Relaxed structures: Fddd TiSi2(010) on Pm-3m BaSnO3(100)

5 cells of TiSi2(010) on 6 of BaSnO3(100), with [30-1] along [010]; the film is strained by +1.9% and −1.5% in the plane and +0.2% along its normal. The learned potential PET-MAD placed the film on the substrate, for up to three pairs of terminations. DFT then relaxed up to 6 Å on each side of the interface, with the rest of the substrate held and the rest of the film rigid, and the same atoms of each slab alone.

The interface (30 Ba, 90 O, 60 Si, 30 Sn and 30 Ti atoms), relaxed in r2SCAN+rVV10:
240
Lattice="-8.2465 0 0 -4.1233 -12.3698 0 0 0 44.8" pbc="T T F"
O -10.311 -10.31 6.515
O -6.188 -10.31 6.515
O -6.188 -6.186 6.515
O -2.065 -6.186 6.515
O -6.188 -2.063 6.515
O -2.065 -2.063 6.515
Ba -8.245 -8.248 6.639
Ba -4.122 -8.248 6.639
Ba -8.245 -4.125 6.639
Ba -4.122 -4.125 6.639
Ba -8.245 -0.001 6.639
Ba -4.122 -0.001 6.639
Sn -10.309 -10.31 8.554
O -8.246 -10.31 8.575
Sn -6.186 -10.31 8.554
O -4.123 -10.31 8.575
O -10.308 -8.248 8.575
O -6.184 -8.248 8.575
O -8.246 -6.187 8.575
Sn -6.186 -6.187 8.554
O -4.123 -6.187 8.575
Sn -2.063 -6.187 8.554
O -6.184 -4.125 8.575
O -2.061 -4.125 8.575
O -8.246 -2.063 8.575
Sn -6.186 -2.064 8.554
O -4.123 -2.063 8.575
Sn -2.063 -2.064 8.554
O -6.184 -0.002 8.575
O -2.061 -0.002 8.575
O -10.309 -10.308 10.624
O -6.186 -10.308 10.624
O -6.186 -6.185 10.624
O -2.063 -6.185 10.624
O -6.186 -2.061 10.624
O -2.063 -2.061 10.624
Ba -8.249 -8.249 10.653
Ba -4.126 -8.249 10.653
Ba -8.249 -4.126 10.653
Ba -4.126 -4.126 10.653
Ba -4.126 -0.003 10.653
Ba -0.003 -0.003 10.653
Sn -10.308 -10.308 12.688
O -8.246 -10.308 12.688
Sn -6.185 -10.308 12.688
O -4.123 -10.308 12.688
O -10.308 -8.246 12.688
O -6.185 -8.246 12.688
O -8.246 -6.185 12.688
Sn -6.185 -6.185 12.688
O -4.123 -6.185 12.688
Sn -2.062 -6.185 12.688
O -6.185 -4.123 12.688
O -2.062 -4.123 12.688
O -8.246 -2.062 12.688
Sn -6.185 -2.062 12.688
O -4.123 -2.062 12.688
Sn -2.062 -2.062 12.688
O -6.185 0 12.688
O -2.062 0 12.688
O -10.308 -10.308 14.749
O -6.185 -10.308 14.749
Ba -8.246 -8.246 14.749
Ba -4.123 -8.246 14.749
O -6.185 -6.185 14.749
O -2.062 -6.185 14.749
Ba -8.246 -4.123 14.749
Ba -4.123 -4.123 14.749
O -6.185 -2.062 14.749
O -2.062 -2.062 14.749
Ba -4.123 0 14.749
Ba 0 0 14.749
Sn -10.308 -10.308 16.811
O -8.246 -10.308 16.811
Sn -6.185 -10.308 16.811
O -4.123 -10.308 16.811
O -10.308 -8.246 16.811
O -6.185 -8.246 16.811
O -8.246 -6.185 16.811
Sn -6.185 -6.185 16.811
O -4.123 -6.185 16.811
Sn -2.062 -6.185 16.811
O -6.185 -4.123 16.811
O -2.062 -4.123 16.811
O -8.246 -2.062 16.811
Sn -6.185 -2.062 16.811
O -4.123 -2.062 16.811
Sn -2.062 -2.062 16.811
O -6.185 0 16.811
O -2.062 0 16.811
O -10.308 -10.308 18.873
O -6.185 -10.308 18.873
Ba -8.246 -8.246 18.873
Ba -4.123 -8.246 18.873
O -6.185 -6.185 18.873
O -2.062 -6.185 18.873
Ba -8.246 -4.123 18.873
Ba -4.123 -4.123 18.873
O -6.185 -2.062 18.873
O -2.062 -2.062 18.873
Ba -4.123 0 18.873
Ba 0 0 18.873
O -10.305 -12.368 20.844
O -8.273 -2.088 20.825
Sn -10.3 -10.329 20.933
O -8.245 -10.294 20.949
O -6.148 -8.259 20.911
Sn -10.298 -6.189 20.944
O -8.239 -6.225 20.93
Sn -6.182 -6.218 20.936
O -6.146 -4.187 20.87
O -2.093 -4.15 20.871
Sn -6.192 -2.095 20.881
O -4.104 -2.079 20.918
Sn -2.058 -2.084 20.934
Sn -6.182 -10.327 20.968
O -4.116 -10.315 21.012
O -10.323 -8.267 21.009
O -4.118 -6.262 21.014
O -2.062 -0.007 20.984
O -6.295 -2.154 22.831
Ba -8.198 -4.075 22.895
Ba -4.175 -4.093 22.904
Ba -8.117 -0.178 22.934
Ba -4.234 -0.11 22.888
O -10.291 -10.428 23.046
Ba -8.201 -8.262 22.953
Ba -4.072 -8.309 22.956
O -10.235 -6.092 23.029
O -1.949 -2.278 22.995
O -6.222 -10.11 23.06
O -6.256 -6.208 23.08
O -2.04 -0.089 24.459
O -4.196 -2.19 24.594
O -10.064 -8.355 24.775
O -6.21 -0.15 24.858
Sn -10.223 -10.42 25.141
Sn -10.301 -6.384 25.134
Sn -2.297 -1.916 25.103
Sn -6.083 -10.543 25.156
Sn -6.118 -6.06 25.237
O -1.328 -3.666 25.273
O -6.896 -3.466 25.351
O -6.805 -8.095 25.487
O -8.249 -10.625 25.745
O -8.295 -5.923 25.823
Sn -5.714 -1.797 25.861
Si -8.27 -3.437 26.308
O -4.183 -8.947 26.45
O -8.443 -1.74 26.387
O -4.105 -4.25 26.506
Si -7.009 -8.237 27.132
Si -3.577 -10.374 27.192
Si -3.405 -5.493 27.381
Si -3.162 -0.726 27.492
Ti -8.126 -10.515 27.702
Ti -8.287 -5.594 27.747
Ti -8.22 -0.543 27.852
Ti -4.08 -7.921 27.965
Ti -4.071 -3.068 27.991
Si -6.014 -11.527 28.716
Si -10.169 -9.225 28.675
Si -6.143 -6.664 28.686
Si -1.899 -4.244 28.74
Si -6.171 -1.787 28.762
Si -10.229 -11.69 29.059
Si -6.206 -4.267 29.069
Si -6.099 -9.197 29.198
Si -10.238 -6.77 29.183
Si -1.952 -1.829 29.248
Ti -8.18 -7.968 29.936
Ti -4.077 -0.566 29.941
Ti -4.025 -10.413 29.957
Ti -4.091 -5.474 29.974
Ti -8.175 -3.012 30.008
Si -8.171 -10.45 30.642
Si -8.177 -5.517 30.643
Si -4.056 -7.965 30.717
Si -4.04 -3.03 30.702
Si -8.149 -0.525 30.673
Si -6.109 -11.691 31.304
Si -10.231 -9.21 31.277
Si -6.139 -6.766 31.331
Si -1.985 -4.281 31.32
Si -6.115 -1.788 31.329
Ti -10.233 -11.683 31.944
Ti -6.118 -4.278 31.92
Ti -6.118 -9.224 31.98
Ti -10.235 -6.752 31.974
Ti -1.984 -1.792 31.951
Si -4.049 -10.449 32.754
Si -8.172 -7.975 32.754
Si -4.049 -5.501 32.754
Si -8.172 -3.027 32.754
Si -4.049 -0.553 32.754
Si -8.172 -10.448 33.335
Si -4.049 -7.974 33.335
Si -8.172 -5.5 33.335
Si -4.049 -3.026 33.335
Si -8.172 -0.552 33.335
Ti -6.112 -11.688 34.096
Ti -10.235 -9.214 34.096
Ti -6.112 -6.74 34.096
Ti -1.989 -4.266 34.096
Ti -6.112 -1.792 34.096
Si -10.234 -11.691 34.728
Si -6.111 -9.217 34.728
Si -10.234 -6.743 34.728
Si -6.111 -4.269 34.728
Si -1.988 -1.795 34.728
Si -4.037 -10.45 35.38
Si -8.161 -7.976 35.38
Si -4.037 -5.502 35.38
Si -8.161 -3.028 35.38
Si -4.037 -0.554 35.38
Ti -8.177 -10.446 36.084
Ti -4.053 -7.972 36.084
Ti -8.177 -5.498 36.084
Ti -4.053 -3.024 36.084
Ti -8.177 -0.55 36.084
Si -6.108 -11.697 36.909
Si -10.231 -9.223 36.909
Si -6.108 -6.749 36.909
Si -1.985 -4.275 36.909
Si -6.108 -1.801 36.909
Si -10.2 -11.611 37.225
Si -6.077 -9.137 37.225
Si -10.2 -6.663 37.225
Si -6.077 -4.189 37.225
Si -1.954 -1.715 37.225
Ti -4.058 -10.484 38.128
Ti -8.181 -8.01 38.128
Ti -4.058 -5.536 38.128
Ti -8.181 -3.062 38.128
Ti -4.058 -0.589 38.128
Si -7.307 -10.519 38.696
Si -3.183 -8.045 38.696
Si -7.307 -5.571 38.696
Si -3.184 -3.097 38.696
Si -7.307 -0.623 38.696

The strained slab of Fddd TiSi2(010) alone (60 Si and 30 Ti atoms), relaxed in r2SCAN+rVV10:
90
Lattice="-8.2465 0 0 -4.1233 -12.3698 0 0 0 25.6" pbc="T T F"
Si -11.843 -10.8 7.146
Si -7.72 -8.326 7.146
Si -3.596 -5.852 7.146
Si -7.72 -3.378 7.146
Si -3.596 -0.904 7.146
Ti -8.074 -10.768 7.683
Ti -3.95 -8.294 7.683
Ti -8.074 -5.82 7.683
Ti -3.951 -3.346 7.683
Ti -8.074 -0.872 7.683
Si -5.97 -11.91 8.419
Si -10.093 -9.436 8.419
Si -5.97 -6.962 8.419
Si -1.846 -4.488 8.419
Si -5.97 -2.014 8.419
Si -10.175 -11.938 8.803
Si -6.052 -9.464 8.803
Si -10.175 -6.99 8.803
Si -6.052 -4.516 8.803
Si -1.929 -2.042 8.803
Ti -3.978 -10.686 9.78
Ti -8.101 -8.212 9.78
Ti -3.978 -5.738 9.78
Ti -8.101 -3.264 9.78
Ti -3.978 -0.79 9.78
Si -8.074 -10.687 10.411
Si -3.95 -8.213 10.411
Si -8.074 -5.739 10.411
Si -3.95 -3.265 10.411
Si -8.074 -0.791 10.411
Si -6.021 -11.927 11.056
Si -10.144 -9.453 11.056
Si -6.021 -6.979 11.056
Si -1.897 -4.505 11.056
Si -6.021 -2.031 11.056
Ti -10.15 -11.921 11.694
Ti -6.027 -9.447 11.694
Ti -10.15 -6.973 11.694
Ti -6.027 -4.5 11.694
Ti -1.904 -2.026 11.694
Si -3.966 -10.685 12.51
Si -8.089 -8.211 12.51
Si -3.966 -5.737 12.51
Si -8.089 -3.263 12.51
Si -3.966 -0.789 12.51
Si -8.089 -10.684 13.092
Si -3.966 -8.21 13.092
Si -8.089 -5.736 13.092
Si -3.966 -3.262 13.092
Si -8.089 -0.788 13.092
Ti -6.029 -11.923 13.852
Ti -10.152 -9.449 13.852
Ti -6.029 -6.975 13.852
Ti -1.906 -4.501 13.852
Ti -6.029 -2.027 13.852
Si -10.151 -11.927 14.485
Si -6.028 -9.453 14.485
Si -10.151 -6.979 14.485
Si -6.028 -4.505 14.485
Si -1.905 -2.031 14.485
Si -3.954 -10.686 15.137
Si -8.078 -8.212 15.137
Si -3.954 -5.738 15.137
Si -8.078 -3.264 15.137
Si -3.954 -0.79 15.137
Ti -8.094 -10.682 15.841
Ti -3.97 -8.208 15.841
Ti -8.094 -5.734 15.841
Ti -3.97 -3.26 15.841
Ti -8.094 -0.786 15.841
Si -6.025 -11.932 16.666
Si -10.148 -9.459 16.666
Si -6.025 -6.985 16.666
Si -1.902 -4.511 16.666
Si -6.025 -2.037 16.666
Si -10.117 -11.847 16.982
Si -5.994 -9.373 16.982
Si -10.117 -6.899 16.982
Si -5.994 -4.425 16.982
Si -1.871 -1.951 16.982
Ti -3.974 -10.72 17.885
Ti -8.098 -8.246 17.885
Ti -3.974 -5.772 17.885
Ti -8.098 -3.298 17.885
Ti -3.974 -0.824 17.885
Si -7.224 -10.755 18.453
Si -3.1 -8.281 18.453
Si -7.224 -5.807 18.453
Si -3.1 -3.333 18.453
Si -7.224 -0.859 18.453

The interface (30 Ba, 90 O, 60 Si, 30 Sn and 30 Ti atoms), relaxed in r2SCAN+rVV10:
240
Lattice="-8.2465 0 0 -4.1233 -12.3698 0 0 0 46.08" pbc="T T F"
Sn -10.31 -10.309 7.084
O -8.248 -10.311 7.066
Sn -6.187 -10.309 7.084
O -4.124 -10.311 7.066
O -10.306 -8.248 7.066
O -6.182 -8.248 7.066
O -8.248 -6.188 7.066
Sn -6.187 -6.186 7.084
O -4.124 -6.188 7.066
Sn -2.063 -6.186 7.084
O -6.182 -4.125 7.066
O -2.059 -4.125 7.066
O -8.248 -2.064 7.066
Sn -6.187 -2.063 7.084
O -4.124 -2.064 7.066
Sn -2.063 -2.063 7.084
O -6.182 -0.002 7.066
O -2.059 -0.002 7.066
O -10.308 -10.309 9.111
O -6.185 -10.309 9.111
Ba -8.248 -8.25 9.057
Ba -4.125 -8.25 9.057
O -6.185 -6.186 9.111
O -2.062 -6.186 9.111
Ba -8.248 -4.127 9.057
Ba -4.125 -4.127 9.057
O -6.185 -2.063 9.111
O -2.062 -2.063 9.111
Ba -4.125 -0.003 9.057
Ba -0.002 -0.003 9.057
Sn -10.307 -10.31 11.172
O -8.246 -10.309 11.166
Sn -6.184 -10.31 11.172
O -4.122 -10.309 11.166
O -10.306 -8.248 11.167
O -6.183 -8.248 11.167
Sn -10.307 -6.187 11.172
O -8.246 -6.185 11.166
Sn -6.184 -6.187 11.172
O -4.122 -6.185 11.166
O -6.183 -4.125 11.167
O -2.059 -4.125 11.167
O -8.246 -2.062 11.166
Sn -6.184 -2.063 11.172
O -4.122 -2.062 11.166
Sn -2.061 -2.063 11.172
O -6.183 -0.002 11.167
O -2.059 -0.002 11.167
O -10.308 -10.308 13.227
O -6.185 -10.308 13.227
Ba -8.246 -8.246 13.227
Ba -4.123 -8.246 13.227
O -6.185 -6.185 13.227
O -2.062 -6.185 13.227
Ba -8.246 -4.123 13.227
Ba -4.123 -4.123 13.227
O -6.185 -2.062 13.227
O -2.062 -2.062 13.227
Ba -4.123 0 13.227
Ba 0 0 13.227
Sn -10.308 -10.308 15.289
O -8.246 -10.308 15.289
Sn -6.185 -10.308 15.289
O -4.123 -10.308 15.289
O -10.308 -8.246 15.289
O -6.185 -8.246 15.289
O -8.246 -6.185 15.289
Sn -6.185 -6.185 15.289
O -4.123 -6.185 15.289
Sn -2.062 -6.185 15.289
O -6.185 -4.123 15.289
O -2.062 -4.123 15.289
O -8.246 -2.062 15.289
Sn -6.185 -2.062 15.289
O -4.123 -2.062 15.289
Sn -2.062 -2.062 15.289
O -6.185 0 15.289
O -2.062 0 15.289
O -10.308 -10.308 17.35
O -6.185 -10.308 17.35
Ba -8.246 -8.246 17.35
Ba -4.123 -8.246 17.35
O -6.185 -6.185 17.35
O -2.062 -6.185 17.35
Ba -8.246 -4.123 17.35
Ba -4.123 -4.123 17.35
O -6.185 -2.062 17.35
O -2.062 -2.062 17.35
Ba -4.123 0 17.35
Ba 0 0 17.35
Sn -10.308 -10.308 19.412
O -8.246 -10.308 19.412
Sn -6.185 -10.308 19.412
O -4.123 -10.308 19.412
O -10.308 -8.246 19.412
O -6.185 -8.246 19.412
O -8.246 -6.185 19.412
Sn -6.185 -6.185 19.412
O -4.123 -6.185 19.412
Sn -2.062 -6.185 19.412
O -6.185 -4.123 19.412
O -2.062 -4.123 19.412
O -8.246 -2.062 19.412
Sn -6.185 -2.062 19.412
O -4.123 -2.062 19.412
Sn -2.062 -2.062 19.412
O -6.185 0 19.412
O -2.062 0 19.412
Ba -8.242 -12.366 21.424
Ba -4.128 -12.365 21.425
Ba -8.243 -8.245 21.439
Ba -4.128 -8.247 21.44
Ba -8.241 -4.125 21.422
Ba -4.129 -4.125 21.422
O -6.19 -10.25 21.526
O -10.304 -10.249 21.498
O -10.314 -6.251 21.491
O -6.181 -6.242 21.521
O -6.183 -2.06 21.459
O -2.064 -2.05 21.455
O -2.063 -4.165 23.443
O -8.245 -2.058 23.436
O -4.124 -2.062 23.445
O -10.304 -12.319 23.483
Sn -2.063 -6.186 23.543
O -6.186 -4.122 23.53
Sn -2.061 -2.093 23.486
Sn -6.184 -2.03 23.492
O -2.06 0.001 23.53
Sn -10.307 -10.297 23.556
Sn -6.187 -10.326 23.605
Sn -6.187 -6.165 23.596
O -8.239 -10.292 23.697
O -4.133 -10.294 23.675
O -10.309 -8.244 23.654
O -8.237 -6.197 23.654
O -4.137 -6.199 23.68
O -6.184 -8.245 23.792
Ba -8.226 -3.981 25.452
Ba -4.149 -3.989 25.461
O -2.059 -2.204 25.507
O -6.191 -1.928 25.515
Ba -4.084 -0.158 25.464
Ba -8.267 -0.136 25.454
Ba -8.235 -8.225 25.585
Ba -4.135 -8.247 25.579
O -10.289 -6.173 25.711
O -10.338 -10.237 25.793
O -6.173 -10.527 25.886
O -6.214 -5.969 25.885
Si -2.08 -5.858 27.437
Si -10.226 -10.71 27.471
Ti -6.193 -10.693 27.809
Ti -6.201 -5.806 27.811
Si -6.169 -3.326 28.07
Si -2.057 -0.813 28.068
Si -6.161 -8.25 28.166
Ti -2.072 -3.336 28.327
Ti -6.185 -0.806 28.319
Ti -10.308 -8.245 28.529
Si -4.136 -6.917 28.938
Si -4.152 -11.906 28.982
Si -8.215 -9.544 28.966
Si -8.221 -4.574 29.008
Si -4.125 -2.058 29.071
Si -4.228 -9.477 29.328
Si -8.173 -7.004 29.32
Si -8.205 -11.95 29.377
Si -4.188 -4.529 29.4
Si -8.258 -2.054 29.382
Ti -10.327 -10.687 30.378
Ti -2.068 -5.788 30.392
Ti -6.203 -3.266 30.549
Ti -2.067 -0.843 30.549
Ti -6.198 -8.238 30.589
Si -6.185 -10.722 31.099
Si -6.197 -5.759 31.101
Si -2.079 -3.328 31.072
Si -6.186 -0.78 31.063
Si -10.312 -8.235 31.162
Si -4.116 -11.944 31.705
Si -8.266 -9.483 31.718
Si -4.127 -6.994 31.72
Si -8.273 -4.539 31.696
Si -4.136 -2.056 31.74
Ti -8.25 -11.946 32.362
Ti -4.13 -9.464 32.364
Ti -8.251 -7.011 32.375
Ti -4.128 -4.53 32.368
Ti -8.252 -2.052 32.352
Si -10.315 -10.714 33.192
Si -6.192 -8.24 33.192
Si -2.069 -5.766 33.192
Si -6.192 -3.292 33.192
Si -2.069 -0.818 33.192
Si -6.192 -10.713 33.774
Si -10.315 -8.239 33.774
Si -6.192 -5.765 33.774
Si -2.068 -3.291 33.774
Si -6.192 -0.817 33.774
Ti -4.132 -11.952 34.534
Ti -8.255 -9.478 34.534
Ti -4.132 -7.004 34.534
Ti -8.255 -4.53 34.534
Ti -4.132 -2.056 34.534
Si -8.254 -11.955 35.167
Si -4.131 -9.481 35.167
Si -8.254 -7.007 35.167
Si -4.131 -4.533 35.167
Si -8.254 -2.059 35.167
Si -10.303 -10.714 35.819
Si -6.18 -8.24 35.819
Si -2.057 -5.766 35.819
Si -6.18 -3.292 35.819
Si -2.057 -0.818 35.819
Ti -6.196 -10.71 36.523
Ti -10.32 -8.236 36.523
Ti -6.196 -5.762 36.523
Ti -2.073 -3.288 36.523
Ti -6.196 -0.814 36.523
Si -4.128 -11.961 37.347
Si -8.251 -9.487 37.347
Si -4.128 -7.013 37.347
Si -8.251 -4.539 37.347
Si -4.128 -2.065 37.347
Si -8.22 -11.875 37.664
Si -4.097 -9.401 37.664
Si -8.22 -6.928 37.664
Si -4.097 -4.454 37.664
Si -8.22 -1.98 37.664
Ti -10.324 -10.748 38.567
Ti -6.2 -8.274 38.567
Ti -2.077 -5.801 38.567
Ti -6.2 -3.327 38.567
Ti -2.077 -0.853 38.567
Si -5.326 -10.783 39.135
Si -9.45 -8.309 39.135
Si -5.326 -5.835 39.135
Si -1.203 -3.361 39.135
Si -5.326 -0.888 39.135
